Relaxed surfaces of ZrAgZn (P63/mmc)

Miller indices refer to the conventional cell with roughly a = 4.7 Å, c = 5.7 Å. A slab's termination, or an adsorbate's site, needn't be the most stable one. Unless it was free, the lattice is the bulk crystal's, which may come from another functional.

A (11-20) slab with O added as an adsorbate (8 Ag, 1 O, 8 Zn and 8 Zr atoms), relaxed in RPBE with the first 12 atoms held:
25
Lattice="5.8107 0 0 0 8.152 0 0 0 22.0598" pbc="T T F"
Zn 1.453 2.583 6.138
Ag 4.358 2.747 6.07
Ag 1.453 5.405 6.07
Zn 4.358 5.569 6.138
Zr 0 0 6.431
Zr 2.905 0 6.431
Zr 0 4.076 8.441
Zr 2.905 4.076 8.441
Zn 4.358 1.372 8.6
Zn 1.453 6.78 8.6
Ag 1.453 1.344 8.714
Ag 4.358 6.808 8.714
Ag 4.357 2.734 10.868
Ag 1.452 5.41 10.865
Zn 1.451 2.723 10.961
Zn 4.357 5.405 10.982
Zr 2.911 0.012 11.07
Zr 5.803 0.012 11.07
Zr 0.018 4.01 13.254
Zr 2.884 4.01 13.254
Zn 1.451 6.761 13.281
Ag 4.356 6.842 13.348
Zn 4.356 1.464 13.42
Ag 1.45 1.295 13.466
O 1.451 4.908 14.39

A (11-20) slab with O added as an adsorbate (8 Ag, 1 O, 8 Zn and 8 Zr atoms), relaxed in RPBE with the first 12 atoms held:
25
Lattice="5.8107 0 0 0 8.152 0 0 0 22.0598" pbc="T T F"
Zn 1.453 2.583 6.138
Ag 4.358 2.747 6.07
Ag 1.453 5.405 6.07
Zn 4.358 5.569 6.138
Zr 0 0 6.431
Zr 2.905 0 6.431
Zr 0 4.076 8.441
Zr 2.905 4.076 8.441
Zn 4.358 1.372 8.6
Zn 1.453 6.78 8.6
Ag 1.453 1.344 8.714
Ag 4.358 6.808 8.714
Ag 4.358 2.786 10.871
Ag 1.453 5.391 10.86
Zn 1.453 2.719 11.009
Zn 4.358 5.433 10.963
Zr 2.913 0.013 11.052
Zr 5.803 0.013 11.052
Zn 4.358 1.415 13.25
Zn 1.453 6.654 13.285
Ag 1.453 1.163 13.429
Zr 0.034 4.003 13.371
Zr 2.872 4.003 13.371
Ag 4.358 6.728 13.414
O 1.453 3.518 14.673

A (10-12) slab with H added as an adsorbate (16 Ag, 1 H, 16 Zn and 16 Zr atoms), relaxed in RPBE with the first 24 atoms held:
49
Lattice="9.4131 0 0 0 10.0109 0 0 0 22.8861" pbc="T T F"
Zn 0 4.798 6.339
Zn 4.707 4.798 6.339
Ag 2.353 9.787 6.319
Ag 7.06 9.787 6.319
Zr 2.353 6.67 6.739
Zr 7.06 6.67 6.739
Zr 0 1.674 6.782
Zr 4.707 1.674 6.782
Ag 2.353 3.585 6.91
Ag 7.06 3.585 6.91
Zn 0 8.573 6.906
Zn 4.707 8.573 6.906
Zn 2.353 1.453 8.59
Zn 7.06 1.453 8.59
Ag 0 6.447 8.634
Ag 4.707 6.447 8.634
Zr 2.353 8.403 9.013
Zr 7.06 8.403 9.013
Zr 0 3.379 9.056
Zr 4.707 3.379 9.056
Ag 0 0.311 9.42
Ag 4.707 0.311 9.42
Zn 2.353 5.341 9.372
Zn 7.06 5.341 9.372
Ag 2.353 3.099 10.946
Ag 7.06 3.139 10.98
Zn 4.724 8.103 11.029
Zn 9.396 8.103 11.029
Zr 2.353 0.028 11.334
Zr 7.06 0.068 11.307
Zr 0.009 5.057 11.379
Zr 4.697 5.057 11.379
Ag 2.353 6.996 11.671
Zn 0.002 1.981 11.798
Zn 4.705 1.981 11.798
Ag 7.06 7.001 11.811
Zn 2.353 4.758 13.346
Ag 4.732 9.872 13.489
Ag 9.388 9.872 13.489
Zr 2.353 1.78 13.6
Zr 7.06 1.763 13.597
Zn 7.06 4.958 13.569
Zr 0.192 6.803 13.7
Zr 4.514 6.803 13.7
Zn 7.06 8.617 14.041
Ag 4.727 3.675 14.059
Ag 9.392 3.675 14.059
Zn 2.353 8.853 14.073
H 2.353 7.153 14.57

A (10-12) slab with H added as an adsorbate (16 Ag, 1 H, 16 Zn and 16 Zr atoms), relaxed in RPBE with the first 24 atoms held:
49
Lattice="9.4131 0 0 0 10.0109 0 0 0 22.8861" pbc="T T F"
Zn 0 4.798 6.339
Zn 4.707 4.798 6.339
Ag 2.353 9.787 6.319
Ag 7.06 9.787 6.319
Zr 2.353 6.67 6.739
Zr 7.06 6.67 6.739
Zr 0 1.674 6.782
Zr 4.707 1.674 6.782
Ag 2.353 3.585 6.91
Ag 7.06 3.585 6.91
Zn 0 8.573 6.906
Zn 4.707 8.573 6.906
Zn 2.353 1.453 8.59
Zn 7.06 1.453 8.59
Ag 0 6.447 8.634
Ag 4.707 6.447 8.634
Zr 2.353 8.403 9.013
Zr 7.06 8.403 9.013
Zr 0 3.379 9.056
Zr 4.707 3.379 9.056
Ag 0 0.311 9.42
Ag 4.707 0.311 9.42
Zn 2.353 5.341 9.372
Zn 7.06 5.341 9.372
Ag 2.364 3.119 10.997
Ag 7.05 3.119 10.997
Zn 0 8.089 10.984
Zn 4.707 8.129 11.033
Zr 2.349 0.071 11.335
Zr 7.065 0.071 11.335
Zr 0 5.037 11.346
Zr 4.707 5.051 11.346
Zn 0 1.978 11.708
Ag 2.352 6.999 11.749
Ag 7.061 6.999 11.749
Zn 4.707 1.98 11.831
Ag 0 9.727 13.366
Zn 2.376 4.889 13.498
Zn 7.037 4.889 13.498
Zr 0 6.769 13.627
Zr 4.707 6.771 13.624
Ag 4.707 9.972 13.566
Zr 2.164 1.764 13.687
Zr 7.25 1.764 13.687
Ag 4.707 3.605 14.036
Zn 2.396 8.667 14.03
Zn 7.017 8.667 14.03
Ag 0 3.831 14.119
H 0 1.99 14.567

A (10-12) slab with CO added as an adsorbate (16 Ag, 1 C, 1 O, 16 Zn and 16 Zr atoms), relaxed in RPBE with the first 24 atoms held:
50
Lattice="9.4131 0 0 0 10.0109 0 0 0 22.8861" pbc="T T F"
Zn 0 4.798 6.339
Zn 4.707 4.798 6.339
Ag 2.353 9.787 6.319
Ag 7.06 9.787 6.319
Zr 2.353 6.67 6.739
Zr 7.06 6.67 6.739
Zr 0 1.674 6.782
Zr 4.707 1.674 6.782
Ag 2.353 3.585 6.91
Ag 7.06 3.585 6.91
Zn 0 8.573 6.906
Zn 4.707 8.573 6.906
Zn 2.353 1.453 8.59
Zn 7.06 1.453 8.59
Ag 0 6.447 8.634
Ag 4.707 6.447 8.634
Zr 2.353 8.403 9.013
Zr 7.06 8.403 9.013
Zr 0 3.379 9.056
Zr 4.707 3.379 9.056
Ag 0 0.311 9.42
Ag 4.707 0.311 9.42
Zn 2.353 5.341 9.372
Zn 7.06 5.341 9.372
Ag 2.352 3.114 10.922
Ag 7.062 3.147 10.974
Zn 4.726 8.103 11.046
Zn 9.406 8.109 11.057
Zr 2.355 0.036 11.317
Zr 7.059 0.066 11.289
Zr 0.001 5.078 11.382
Zr 4.708 5.068 11.404
Ag 2.373 6.992 11.665
Zn 4.714 1.985 11.772
Zn 9.412 1.998 11.777
Ag 7.061 6.999 11.815
Zn 2.353 4.8 13.341
Ag 4.722 9.855 13.446
Ag 9.366 9.887 13.443
Zr 2.362 1.8 13.54
Zr 7.057 1.746 13.575
Zn 7.056 4.974 13.566
Zr 0.442 6.84 13.928
Ag 4.74 3.66 14.014
Ag 9.378 3.665 14.017
Zr 4.443 6.842 13.95
Zn 7.064 8.603 14.029
Zn 2.312 8.919 14.082
C 2.271 6.823 15
O 3.342 6.708 15.745

A (10-12) slab with CO added as an adsorbate (16 Ag, 1 C, 1 O, 16 Zn and 16 Zr atoms), relaxed in RPBE with the first 24 atoms held:
50
Lattice="9.4131 0 0 0 10.0109 0 0 0 22.8861" pbc="T T F"
Zn 0 4.798 6.339
Zn 4.707 4.798 6.339
Ag 2.353 9.787 6.319
Ag 7.06 9.787 6.319
Zr 2.353 6.67 6.739
Zr 7.06 6.67 6.739
Zr 0 1.674 6.782
Zr 4.707 1.674 6.782
Ag 2.353 3.585 6.91
Ag 7.06 3.585 6.91
Zn 0 8.573 6.906
Zn 4.707 8.573 6.906
Zn 2.353 1.453 8.59
Zn 7.06 1.453 8.59
Ag 0 6.447 8.634
Ag 4.707 6.447 8.634
Zr 2.353 8.403 9.013
Zr 7.06 8.403 9.013
Zr 0 3.379 9.056
Zr 4.707 3.379 9.056
Ag 0 0.311 9.42
Ag 4.707 0.311 9.42
Zn 2.353 5.341 9.372
Zn 7.06 5.341 9.372
Ag 2.354 3.114 11.019
Ag 7.057 3.124 11.026
Zn 0.003 8.114 10.961
Zn 4.71 8.155 11.046
Zr 7.046 0.11 11.337
Zr 4.706 5.048 11.33
Zr 0.003 5.06 11.324
Zr 2.367 0.089 11.357
Zn 0.015 1.998 11.744
Ag 2.365 6.997 11.714
Ag 7.059 7.011 11.737
Zn 4.696 1.999 11.81
Ag -0.001 9.707 13.271
Zn 2.377 4.888 13.446
Zn 6.999 4.92 13.491
Ag 4.698 0.042 13.588
Zr 0.016 6.83 13.576
Zr 4.701 6.763 13.606
Zr 2.056 1.805 13.943
Zr 7.444 1.789 13.899
Ag 4.696 3.579 14.024
Ag 9.38 3.96 14.048
Zn 2.435 8.651 13.991
Zn 6.975 8.684 13.989
C 9.279 1.746 15.012
O 0.924 1.625 15.745

A (10-12) slab with CO added as an adsorbate (16 Ag, 1 C, 1 O, 16 Zn and 16 Zr atoms), relaxed in RPBE with the first 24 atoms held:
50
Lattice="9.4131 0 0 0 10.0109 0 0 0 22.8861" pbc="T T F"
Zn 0 4.798 6.339
Zn 4.707 4.798 6.339
Ag 2.353 9.787 6.319
Ag 7.06 9.787 6.319
Zr 2.353 6.67 6.739
Zr 7.06 6.67 6.739
Zr 0 1.674 6.782
Zr 4.707 1.674 6.782
Ag 2.353 3.585 6.91
Ag 7.06 3.585 6.91
Zn 0 8.573 6.906
Zn 4.707 8.573 6.906
Zn 2.353 1.453 8.59
Zn 7.06 1.453 8.59
Ag 0 6.447 8.634
Ag 4.707 6.447 8.634
Zr 2.353 8.403 9.013
Zr 7.06 8.403 9.013
Zr 0 3.379 9.056
Zr 4.707 3.379 9.056
Ag 0 0.311 9.42
Ag 4.707 0.311 9.42
Zn 2.353 5.341 9.372
Zn 7.06 5.341 9.372
Ag 2.351 3.119 10.972
Ag 7.058 3.106 10.979
Zn 4.705 8.101 11.006
Zn 9.411 8.102 11.006
Zr 2.351 0.061 11.324
Zr 7.058 0.053 11.275
Zr 4.708 5.034 11.366
Zr 9.408 5.035 11.367
Ag 2.352 6.991 11.741
Ag 7.059 7.004 11.747
Zn 4.701 1.984 11.799
Zn 9.411 1.982 11.8
Zn 7.055 4.88 13.425
Ag 4.715 9.858 13.447
Zn 2.346 4.851 13.465
Ag 9.4 9.858 13.451
Zr 2.35 1.759 13.608
Zr 0.031 6.779 13.622
Zr 4.672 6.774 13.624
Zr 7.056 1.796 13.708
Zn 2.352 8.66 14.022
Zn 7.056 8.66 14.035
Ag 4.7 3.668 14.073
Ag 9.407 3.662 14.072
C 7.232 2.595 15.809
O 7.284 2.902 16.933

A (10-12) slab (10 Ag, 10 Zn and 10 Zr atoms), relaxed in r2SCAN:
30
Lattice="4.6223 0 0 0 9.8368 0 0 0 25.0786" pbc="T T F"
Zn 0 4.716 7.607
Ag 2.311 9.624 7.606
Zr 2.311 6.547 7.946
Zr 0 1.658 8.011
Ag 2.311 3.538 8.183
Zn 0 8.43 8.18
Zn 2.311 1.442 9.82
Ag 0 6.341 9.851
Zr 0 3.336 10.237
Zr 2.311 8.274 10.19
Ag 0 0.335 10.63
Zn 2.311 5.26 10.569
Zn 0 7.971 12.139
Ag 2.311 3.073 12.156
Zr 2.311 0.063 12.539
Zr 0 4.981 12.539
Zn 0 1.991 12.94
Ag 2.311 6.89 12.923
Ag 0 9.628 14.448
Zn 2.311 4.703 14.51
Zr 0 6.626 14.841
Zr 2.311 1.689 14.889
Ag 0 3.622 15.228
Zn 2.311 8.521 15.258
Zn 0 1.532 16.899
Ag 2.311 6.425 16.895
Zr 2.311 3.415 17.132
Zr 0 8.305 17.068
Ag 2.311 0.339 17.472
Zn 0 5.247 17.472

A (0001) slab (6 Ag, 6 Zn and 6 Zr atoms), relaxed in r2SCAN with the first 9 atoms held:
18
Lattice="4.6223 0 0 -2.3111 4.003 0 0 0 30.7173" pbc="T T F"
Zr 0 0 11.787
Ag 2.311 1.334 13.215
Zn 0 2.669 13.215
Zr 0 0 14.644
Zn 2.311 1.334 16.073
Ag 0 2.669 16.073
Zr 0 0 17.502
Ag 2.311 1.334 18.931
Zn 0 2.669 18.931
Ag 2.311 1.334 7.512
Zn 0 2.669 7.533
Zr 0 0 8.9
Zn 2.311 1.334 10.317
Ag 0 2.669 10.393
Zr 0 0 20.292
Zn 2.311 1.334 21.867
Ag 0 2.669 21.874
Zr 0 0 23.014

A (11-20) slab (10 Ag, 10 Zn and 10 Zr atoms), relaxed in r2SCAN:
30
Lattice="5.7154 0 0 0 8.006 0 0 0 24.2445" pbc="T T F"
Zn 1.429 2.568 7.393
Ag 4.287 2.719 7.375
Ag 1.429 5.287 7.375
Zn 4.287 5.438 7.393
Zr 0 0 7.675
Zr 2.858 0 7.675
Zr 0 4.003 9.699
Zr 2.858 4.003 9.699
Zn 4.287 1.368 9.829
Zn 1.429 6.638 9.829
Ag 1.429 1.354 9.879
Ag 4.287 6.652 9.879
Zr 0 0 12.122
Zr 2.858 0 12.122
Zn 1.429 2.716 12.122
Ag 4.287 2.692 12.122
Ag 1.429 5.314 12.122
Zn 4.287 5.29 12.122
Ag 1.429 1.354 14.365
Zn 4.287 1.368 14.416
Zn 1.429 6.638 14.416
Ag 4.287 6.652 14.365
Zr 0 4.003 14.545
Zr 2.858 4.003 14.545
Zr 0 0 16.57
Zr 2.858 0 16.57
Zn 1.429 2.568 16.851
Ag 4.287 2.719 16.87
Ag 1.429 5.287 16.87
Zn 4.287 5.438 16.851

A (11-24) slab (18 Ag, 18 Zn and 18 Zr atoms), relaxed in r2SCAN:
54
Lattice="8.006 0 0 0 10.8686 0 0 0 24.7227" pbc="T T F"
Zn 1.339 2.796 7.632
Ag 6.665 2.795 7.64
Ag 1.341 8.23 7.64
Zn 6.667 8.231 7.632
Zr 7.963 0.04 7.663
Zr 0.043 5.474 7.663
Ag 2.691 0.702 8.611
Zn 5.297 0.714 8.639
Zn 2.709 6.148 8.639
Ag 5.315 6.136 8.611
Zr 3.97 3.427 8.742
Zr 4.036 8.861 8.742
Zr 7.998 1.515 9.946
Zn 6.657 4.261 9.922
Zr 0.008 6.949 9.946
Zn 1.349 9.695 9.922
Ag 1.348 4.249 9.988
Ag 6.658 9.683 9.988
Zn 2.68 2.256 11.111
Zn 5.326 7.691 11.111
Ag 5.337 2.285 11.152
Zr 4.009 5.006 11.175
Ag 2.669 7.719 11.152
Zr 3.997 10.44 11.175
Ag 1.336 0.288 12.361
Zn 6.667 0.288 12.361
Zr 0 3.005 12.361
Zn 1.339 5.723 12.361
Ag 6.67 5.723 12.361
Zr 0 8.44 12.361
Zr 3.997 1.005 13.548
Zr 4.009 6.439 13.548
Ag 2.669 3.726 13.57
Zn 5.326 3.755 13.611
Zn 2.68 9.189 13.611
Ag 5.337 9.16 13.57
Ag 6.658 1.762 14.734
Ag 1.348 7.196 14.734
Zn 1.349 1.75 14.801
Zr 0.008 4.496 14.777
Zn 6.657 7.184 14.801
Zr 7.998 9.931 14.777
Zr 4.036 2.584 15.98
Zr 3.97 8.018 15.98
Zn 2.709 5.297 16.083
Ag 5.315 5.309 16.111
Ag 2.691 10.744 16.111
Zn 5.297 10.732 16.083
Zr 7.963 0.537 17.06
Ag 1.341 3.216 17.083
Zn 6.667 3.215 17.091
Zr 0.043 5.971 17.06
Zn 1.339 8.649 17.091
Ag 6.665 8.65 17.083
